Relaxed structures: amorphous Si62Sr32Al6 oxide

A learned potential made each cell by melting and quenching, and DFT then relaxed it at 0 K.

A cell of the glass, with its volume free (Al2O61Si23Sr12), relaxed in r2SCAN+rVV10:
98
Lattice="11.3144 0 0 0 11.3144 0 0 0 11.3144" pbc="T T T"
O 6.359 6.264 0.055
O 9.086 6.633 0.091
O 4.923 0.674 0.198
O 3.675 5.839 0.196
Si 7.619 7.298 0.242
Si 3.632 1.653 0.41
O 8.774 3.328 0.561
O 0.436 7.479 0.65
Sr 9.734 0.955 0.772
O 4.711 8.193 0.76
O 7.016 10.548 0.763
Si 4.932 6.569 0.872
O 3.975 3.072 0.977
Si 10.433 6.701 1.032
Si 1.586 10.929 0.976
O 2.579 9.62 1.139
O 10.711 5.096 1.19
O 2.486 0.926 1.34
Sr 1.628 3.82 1.306
Si 5.86 0.126 1.478
Si 9.503 4.034 1.801
O 7.519 7.872 1.76
O 0.258 10.689 1.777
Si 3.971 9.125 1.86
O 6.417 1.321 2.328
O 10.662 2.911 2.299
O 4.895 10.372 2.296
O 5.115 6.096 2.371
O 9.993 7.364 2.494
Si 8.602 8.119 2.919
Sr 0.888 8.607 2.912
O 8.698 4.693 2.971
O 8.974 9.709 2.96
O 3.455 8.255 3.135
O 9.741 0.831 3.418
O 1.015 1.561 3.658
Si 10.793 2.09 3.7
Al 4.394 6.814 3.778
Si 9.146 10.817 4.123
O 3.264 5.643 4.38
O 8.193 7.638 4.372
O 3.507 0.805 4.59
Sr 5.775 1.843 4.634
O 5.575 7.762 4.641
Si 2.172 1.617 4.824
O 7.736 11.193 4.833
O 10.366 2.878 4.987
O 2.369 3.225 5.046
O 1.224 9.198 5.191
O 10.156 10.324 5.281
Sr 8.953 4.922 5.408
Si 3.394 4.432 5.459
Si 6.955 7.675 5.483
Sr 3.824 9.633 5.634
O 4.881 3.864 5.653
O 1.34 0.966 6.107
Si 11.236 9.352 6.093
O 7.099 9.077 6.309
Si 7.155 10.688 6.329
O 5.694 0.019 6.436
O 7.198 6.388 6.353
O 10.437 8.013 6.557
Sr 10.144 1.455 6.823
O 7.811 3.153 6.801
O 3.957 7.513 6.839
O 2.918 5.043 6.919
O 10.571 5.343 7.191
O 1.338 7.186 7.349
Si 1.49 0.055 7.449
O 0.255 10.282 7.43
O 8.239 11.291 7.368
Si 2.839 6.592 7.455
Sr 5.707 5.16 7.641
Si 11.035 6.82 7.575
O 2.89 10.719 7.75
Si 7.87 3.067 8.405
O 0.939 1.18 8.532
Sr 4.706 0.764 8.608
O 9.155 2.102 8.885
Al 7.944 0.606 8.985
O 6.744 2.007 9.055
O 3.079 6.48 9.098
O 10.823 7.066 9.148
O 7.751 4.454 9.188
O 6.513 10.719 9.399
O 4.472 4.238 9.573
Sr 10.41 4.57 9.714
Sr 1.353 8.302 9.897
Si 1.29 1.275 10.109
Si 3.22 5.114 10.063
O 2.902 1.647 10.224
O 1.748 4.545 10.334
O 8.791 10.953 10.26
O 7.511 8.492 10.492
Si 7.417 10.097 10.566
O 1.273 10.999 10.66
O 0.315 2.159 10.985
Sr 6.343 3.611 11.224

A cell of the glass, with its volume free (Al2O61Si23Sr12), relaxed in r2SCAN+rVV10:
98
Lattice="11.2932 0 0 0 11.2932 0 0 0 11.2932" pbc="T T T"
Si 5.517 5.273 -0.001
O 5.491 6.895 0.222
O 2.207 2.85 0.32
Si 8.934 7.472 0.285
O 7.586 8.461 0.288
O 6.697 4.357 0.522
O 4.098 4.662 0.493
O 9.88 10.806 0.543
Si 1.596 1.398 0.805
Si 5.955 10.89 0.862
Si 10.186 2.596 1.068
Si 6.22 8.054 1.085
O 5.318 9.389 1.132
Sr 0.709 9.727 1.298
Si 8.924 0.088 1.645
O 0.154 1.708 1.568
O 8.834 1.77 1.575
O 7.379 10.935 1.616
O 5.083 0.681 1.676
O 9.107 7.254 1.928
O 2.33 0.582 2.003
O 10.179 3.953 1.982
Sr 6.319 2.91 2.37
Sr 1.083 5.63 2.356
O 6.546 7.399 2.548
Al 3.794 0.825 2.876
O 8.04 5.15 2.87
Si 7.996 6.776 3.012
O 0.813 7.915 3.006
O 3.364 5.134 3.147
O 9.501 11.047 3.136
O 3.986 2.506 3.273
O 1.403 3.382 3.434
Si 9.461 4.48 3.35
Si 2.936 3.686 3.722
O 10.492 5.408 4.099
Sr 11.076 1.694 4.283
O 8.913 3.213 4.271
O 1.254 10.131 4.277
O 3.772 11.063 4.316
Si 0.487 8.65 4.37
O 6.313 3.816 4.594
O 8.089 7.036 4.582
O 10.201 8.952 4.613
Si 9.227 10.344 4.616
Sr 4.892 5.811 4.918
O 7.746 9.91 4.996
Si 2.405 10.861 5.179
O 3.186 3.914 5.349
Si 7.661 3.528 5.363
O 3.799 7.805 5.537
O 1.817 1.004 5.622
O 9.95 11.288 5.686
O 1.071 7.923 5.752
Sr 5.608 9.539 5.957
Si 7.931 6.553 6.142
O 8.166 4.873 6.188
O 7.603 2.217 6.297
Si 2.567 8.206 6.445
O 0.128 2.812 6.489
Sr 10.851 5.269 6.49
O 2.688 9.904 6.497
O 6.459 6.999 6.606
Si 2.881 4.021 6.908
Si 1.209 1.75 7.027
O 9.082 7.066 7.116
O 1.856 5.217 7.268
Sr 9.69 9.404 7.298
O 4.358 4.504 7.469
O 2.519 2.608 7.571
Si 7.309 1.844 7.848
O 6.319 0.553 7.944
O 2.575 7.709 7.987
O 0.893 0.599 8.057
O 6.448 3.156 8.415
O 5.186 9.576 8.584
Al 1.866 6.236 8.738
O 8.573 1.812 8.781
Si 5.106 3.94 8.774
O 7.788 9.818 8.837
Sr 6.776 7.537 9.009
Si 6.377 10.58 9.024
O 0.225 6.728 9.093
O 11.21 9.425 9.074
Sr 2.421 10.214 9.131
O 5.612 5.263 9.617
Sr 10.43 0.556 9.678
O 4.127 3.093 9.749
Sr 8.377 4.028 9.993
O 2.326 5.061 9.961
Si 0.215 8.117 9.965
O 8.501 6.335 10.556
O 6.088 11.175 10.562
O 1.61 8.366 10.747
O 10.245 2.883 10.823
Si 3.088 3.896 10.751
O 1.398 0.348 10.918
O 10.381 8.065 11.194

A cell of the glass, with its volume free (Al2O61Si23Sr12), relaxed in r2SCAN+rVV10:
98
Lattice="11.4461 0 0 0 11.4461 0 0 0 11.4461" pbc="T T T"
O 4.158 7.171 0.103
O 8.432 9.932 0.434
O 7.518 5.412 0.639
O 5.309 9.436 0.762
O 11.282 3.167 0.89
O 2.123 4.88 1.232
O 11.05 6.745 1.187
O 4.881 4.548 1.299
Sr 8.543 7.426 1.286
O 1.524 8.512 1.319
Sr 6.747 11.064 1.847
Sr 0.276 1.079 1.958
Si 3.478 4.675 2.016
Si 0.255 7.919 2.07
O 10.522 9.093 2.119
Sr 6.866 3.871 2.417
Sr 3.684 8.46 2.358
Sr 0.062 4.828 2.71
O 9.797 0.037 3.028
O 3.395 3.312 2.982
O 3.449 6.053 3.082
O 8.493 5.918 3.241
Si 9.846 9.948 3.38
O 8.306 9.235 3.478
O 6.652 1.403 3.609
O 0.521 7.426 3.611
O 5.607 9.529 3.755
O 1.053 2.422 3.929
Si 2.47 3.061 4.291
O 2.061 9.407 4.483
Si 7.024 9.407 4.509
O 10.105 4.398 4.671
Si 8.775 5.27 4.67
Si 3.43 5.7 4.679
O 10.773 9.527 4.659
O 4.892 4.985 4.765
Si 0.694 8.598 4.812
O 2.236 4.593 4.886
O 7.378 4.354 4.964
Si 6.854 0.894 5.105
O 7.341 10.786 5.286
O 3.3 2.215 5.404
O 6.852 8.233 5.615
O 3.263 6.899 5.71
Si 6.043 4.634 5.83
Sr 3.993 9.94 5.756
O 5.38 0.814 5.939
O 7.891 1.762 5.976
Sr 11 2.622 5.962
O 8.724 6.361 5.951
O 0.649 7.819 6.219
Si 4.504 2.081 6.479
O 5.478 3.366 6.646
Si 7.392 7.063 6.574
O 6.252 5.923 6.784
Al 2.108 7.314 7.012
O 9.103 3.627 7.336
Si 8.392 2.216 7.464
O 1.005 3.591 7.504
O 2.923 8.789 7.571
O 9.696 1.16 7.706
O 3.869 1.762 7.916
O 7.78 7.589 8.023
O 1.824 6.095 8.253
Sr 9.647 5.648 8.403
O 7.309 1.908 8.582
Si 1.649 4.506 8.594
O 0.432 0.347 8.904
Si 10.413 0.986 9.142
O 3.188 4.079 9.117
Si 2.848 9.283 9.131
O 7.66 9.808 9.33
O 2.791 10.903 9.257
Si 3.664 2.513 9.35
O 7.532 4.963 9.485
Si 7.814 8.196 9.542
O 4.349 8.951 9.672
O 1.561 8.634 9.808
O 10.589 2.385 9.893
Si 1.68 0.377 9.998
O 0.702 4.514 9.992
O 2.416 1.829 10.118
O 9.552 11.433 10.095
Al 6.713 2.004 10.187
O 5.046 2.584 10.164
O 9.21 7.714 10.158
O 6.506 7.728 10.439
Sr 5.314 5.263 10.501
Si 8.1 10.78 10.564
Si 11.022 3.622 10.84
O 9.755 4.655 10.781
O 6.957 0.424 10.907
Si 8.115 4.513 10.905
Sr 11.024 9.441 10.934
Si 5.075 8.399 11.014
Sr 1.773 6.601 11.078
O 7.629 2.995 11.315
O 1.054 11.398 11.403

A cell of the glass, with its volume free (Al2O63Si24Sr12), relaxed in r2SCAN+rVV10:
101
Lattice="11.3632 0 0 0 11.3632 0 0 0 11.3632" pbc="T T T"
O 4.592 3.576 0.044
O 9.064 9.992 0.117
Sr 6.884 4.593 0.206
O 6.139 9.137 0.178
Si 8.492 0.122 0.407
O 11.019 3.034 0.601
Sr 10.317 5.411 0.607
O 9.627 0.957 1.167
O 10.051 7.677 1.178
Si 10.024 9.253 1.23
O 0.135 9.916 1.192
O 7.189 0.009 1.297
O 2.577 0.255 1.413
Si 6.19 10.061 1.454
O 4.793 10.828 1.577
Si 4.354 3.462 1.672
Si 10.535 2.132 1.805
O 2.766 3.739 1.791
O 8.394 4.696 2.009
O 0.893 5.591 1.981
O 4.712 1.935 2.104
Al 1.119 10.991 2.073
O 5.28 4.601 2.292
Si 3.832 0.575 2.48
O 0.364 1.207 2.569
O 9.423 9.715 2.706
Si 1.806 4.575 2.77
Sr 0.858 7.789 2.827
O 6.775 9.249 2.811
O 9.862 2.854 3.091
Si 8.479 3.731 3.27
O 7.353 2.568 3.443
O 3.346 8.306 3.412
O 2.807 1.615 3.604
Si 8.093 9.82 3.615
O 1.496 10.187 3.59
O 0.954 3.488 3.663
Sr 5.006 6.577 3.702
O 4.044 10.943 3.836
Si 1.26 1.893 3.861
O 2.772 5.294 3.923
O 7.801 11.34 3.996
Si 3.007 9.719 4.076
Si 7.321 1.41 4.593
O 8.601 4.512 4.726
O 0.815 6.832 4.972
O 8.427 8.958 4.973
O 0.653 1.419 5.232
O 5.934 1.282 5.34
Si 2.023 5.889 5.348
Sr 4.098 2.941 5.493
O 8.612 1.723 5.62
O 7.024 6.499 5.587
O 6.088 4.142 5.748
O 2.902 9.612 5.715
Si 7.452 4.897 5.871
Sr 10.795 3.324 6.039
O 3.316 6.654 6.025
O 5.383 8.498 6.127
O 1.684 4.576 6.23
Al 3.65 8.261 6.531
Si 8.766 9.17 6.543
Sr 0.944 10.906 6.707
Si 6.424 7.439 6.765
Sr 5.103 11.014 6.787
O 8.356 10.694 6.889
Si 8.828 0.899 7.019
O 10.315 8.82 6.953
O 3.272 1.241 7.089
O 8.283 4.877 7.283
O 7.713 8.236 7.426
O 10.338 1.004 7.489
O 5.637 6.604 7.895
O 7.729 1.582 7.986
O 10.388 6.309 7.958
O 3.476 8.879 8.168
Si 10.772 7.876 8.299
O 1.073 7.801 8.391
Si 2.546 1.507 8.51
Sr 1.344 5.037 8.495
Si 9.339 5.124 8.526
O 1.553 2.76 8.597
O 10.361 3.881 8.623
O 4.531 4.34 8.923
O 1.747 0.194 9.013
O 5.932 11.318 9.143
Si 4.814 5.974 9.179
O 3.249 6.529 9.18
Si 2.523 8.058 9.218
Si 6.968 1.136 9.338
O 10.011 8.406 9.547
O 3.762 1.802 9.632
Sr 11.01 1.753 9.723
O 6.289 2.55 9.87
Si 4.729 3.044 9.903
O 8.659 5.532 9.934
Sr 7.716 8.017 10.159
O 8.243 0.878 10.359
O 5.71 6.284 10.438
O 2.432 8.66 10.649
Sr 3.82 10.591 10.651

A cell of the glass, with its volume free (Al2O61Si23Sr12), relaxed in r2SCAN+rVV10:
98
Lattice="11.2728 0 0 0 11.2728 0 0 0 11.2728" pbc="T T T"
O 2.063 0.877 0.117
O 0.169 10.285 0.241
O 8.765 10.564 0.249
Sr 4.801 1.442 0.34
O 1.634 5.796 0.434
O 4.242 7.871 0.384
Si 7.252 3.316 0.498
O 8.476 2.273 0.649
Al 9.513 5.451 0.646
O 7.89 4.825 0.741
Si 7.35 9.992 0.89
Si 1.115 0.009 1.099
O 1.79 3.177 1.153
O 6.547 0.02 1.277
Sr 0.694 7.923 1.369
Si 1.208 4.668 1.479
O 9.492 6.985 1.515
O 10.833 4.677 1.558
O 6.182 3.058 1.729
Si 4.286 7.88 2.018
O 2.087 10.299 1.98
O 0.117 0.84 2.054
O 7.712 9.034 2.169
O 4.524 9.471 2.417
O 3.932 0.894 2.516
O 2.848 7.39 2.631
Si 8.808 7.901 2.642
O 5.461 7.127 2.714
Si 3.516 10.674 2.792
Sr 7.897 1.477 2.878
O 1.964 4.846 2.975
Sr 6.552 5.138 3.022
O 10.071 8.915 3.061
Si 11.185 1.218 3.628
O 0.561 6.874 3.639
Si 2.059 6.353 3.697
O 8.189 7.034 3.819
O 10.537 2.592 3.937
Sr 10.173 5.031 4.054
Sr 3.725 2.707 4.204
O 1.378 0.941 4.33
O 7.965 3.697 4.341
O 10.191 11.264 4.286
Si 10.511 9.644 4.412
O 3.302 10.444 4.417
Sr 6.237 8.58 4.549
O 0.843 9.621 4.605
O 4.936 4.725 4.788
Si 1.864 10.8 5.022
O 2.808 6.191 5.112
O 6.847 10.724 5.278
O 6.025 2.059 5.453
Si 7.409 3.037 5.679
O 9.79 9.04 5.758
Si 4.217 5.67 5.875
O 8.283 1.6 5.976
O 10.165 6.309 6.099
Si 6.815 0.721 6.215
O 5.033 7.109 6.195
O 3.25 2.131 6.468
O 1.79 11.088 6.601
Si 10.356 7.755 6.685
Sr 10.225 0.453 7.013
O 7.242 3.919 6.99
O 0.546 8.381 7.077
O 3.971 4.995 7.318
Si 2.373 1.188 7.358
O 4.248 9.56 7.541
Al 4.463 7.817 7.693
O 6.542 0.764 7.792
O 0.945 1.788 7.857
Sr 9.161 4.93 7.92
O 2.797 7.33 8.034
Sr 5.136 2.984 8.064
O 9.593 7.632 8.176
O 0.365 4.417 8.277
Si 1.531 8.237 8.347
O 9.801 2.512 8.399
O 3.291 0.601 8.594
Si 0.061 2.918 8.696
Si 3.53 10.278 8.78
O 2.024 9.627 9.017
O 5.281 7.654 9.234
O 10.009 10.839 9.231
Sr 2.4 5.277 9.304
O 0.653 7.39 9.459
Si 10.294 7.329 9.62
Sr 8.151 1.254 9.726
O 3.138 2.977 10.127
O 9.815 5.921 10.224
O 4.401 10.053 10.16
O 0.439 2.643 10.265
O 6.48 3.003 10.352
Si 5.166 8.609 10.513
O 9.95 8.501 10.648
Si 10.056 10.12 10.635
Si 1.882 2.466 10.969
O 6.629 9.019 11.073

A cell of the glass, with its volume free (Al4O64Si23Sr12), relaxed in r2SCAN+rVV10:
103
Lattice="11.4328 0 0 0 11.4328 0 0 0 11.4328" pbc="T T T"
Si 3.486 2.457 0.007
Sr 1.38 5.275 0.052
O 6.678 3.845 0.178
Si 9.256 6.353 0.25
O 10.398 5.251 0.4
O 3.286 3.928 0.514
O 1.235 8.047 0.557
O 5.87 8.822 0.689
Sr 0.343 0.456 0.819
O 7.944 10.628 0.8
Al 5.296 0.56 1.304
O 9.511 1.34 1.278
O 3.821 1.545 1.377
O 6.765 1.45 1.476
Si 8.138 0.618 1.671
O 8.532 6.78 1.653
O 3.369 8.907 1.792
Sr 4.912 5.065 1.945
Si 2.156 7.822 1.873
Si 4.946 9.162 2.002
O 2.741 6.354 2.092
O 5.223 10.664 2.421
O 1.067 2.133 2.562
O 11.4 10.414 2.78
Al 2.765 2.031 2.855
O 5.398 8.02 3.095
Si 9.099 6.812 3.184
O 1.239 8.087 3.207
O 8.285 0.287 3.255
O 9.962 8.219 3.435
O 3.594 3.418 3.525
O 9.929 5.577 3.64
Si 11.377 9.044 3.56
O 3.174 0.676 3.839
Sr 10.615 0.96 4.02
O 7.725 7.092 4.142
Si 6.522 8.182 4.265
O 7.232 9.594 4.302
Sr 0.372 4.433 4.422
O 5.082 5.348 4.511
Si 7.739 11.119 4.683
Sr 3.342 7.155 4.77
Si 4.096 4.118 4.923
O 6.52 0.571 5.226
O 0.081 9.187 5.215
Si 2.784 0.194 5.281
O 2.54 10.007 5.315
O 10.233 2.91 5.449
O 9.069 10.918 5.538
O 2.794 4.807 5.638
O 5.583 8.062 5.592
O 1.316 0.893 5.738
O 4.993 3.096 5.857
Sr 9.294 8.42 5.975
Al 5.369 1.405 6.206
Si 1.379 9.306 6.248
O 3.838 0.578 6.428
O 11.391 5.586 6.481
O 1.922 7.898 6.701
Sr 6.621 5.027 6.806
Si 9.851 2.608 6.957
O 8.762 6.125 6.951
O 8.291 2.16 7.2
Si 5.667 8.35 7.227
Si 0.729 0.61 7.254
O 10.721 1.287 7.428
O 7.236 8.913 7.361
O 0.881 10.415 7.375
Si 10.142 5.511 7.473
Sr 1.949 5.677 7.823
O 5.961 1.258 7.88
O 5.472 6.894 7.874
O 4.744 9.428 7.924
O 9.991 3.914 7.974
Si 7.523 1.229 8.287
O 1.656 1.3 8.401
O 8.162 11.181 8.418
O 9.412 8.856 8.594
Si 7.971 9.614 8.627
O 10.632 6.446 8.806
Sr 3.878 11.404 8.996
O 6.3 4.388 9.243
O 1.46 3.828 9.427
Si 10.378 7.895 9.504
O 0.307 8.734 9.642
Si 1.153 2.285 9.667
O 7.6 1.889 9.77
O 2.322 6.989 9.918
Sr 4.614 7.911 9.977
O 7.152 9.317 9.995
Al 6.211 2.855 10.192
O 11.178 1.859 10.274
O 2.732 9.619 10.334
O 4.646 2.161 10.36
Si 1.704 8.412 10.408
O 8.137 5.779 10.622
Si 6.612 5.205 10.658
O 2.195 1.662 10.838
Sr 9.36 3.153 11.036
O 9.755 7.74 10.981
O 5.55 11.161 11.146
O 5.521 6.175 11.249
Si 6.702 10.041 11.385
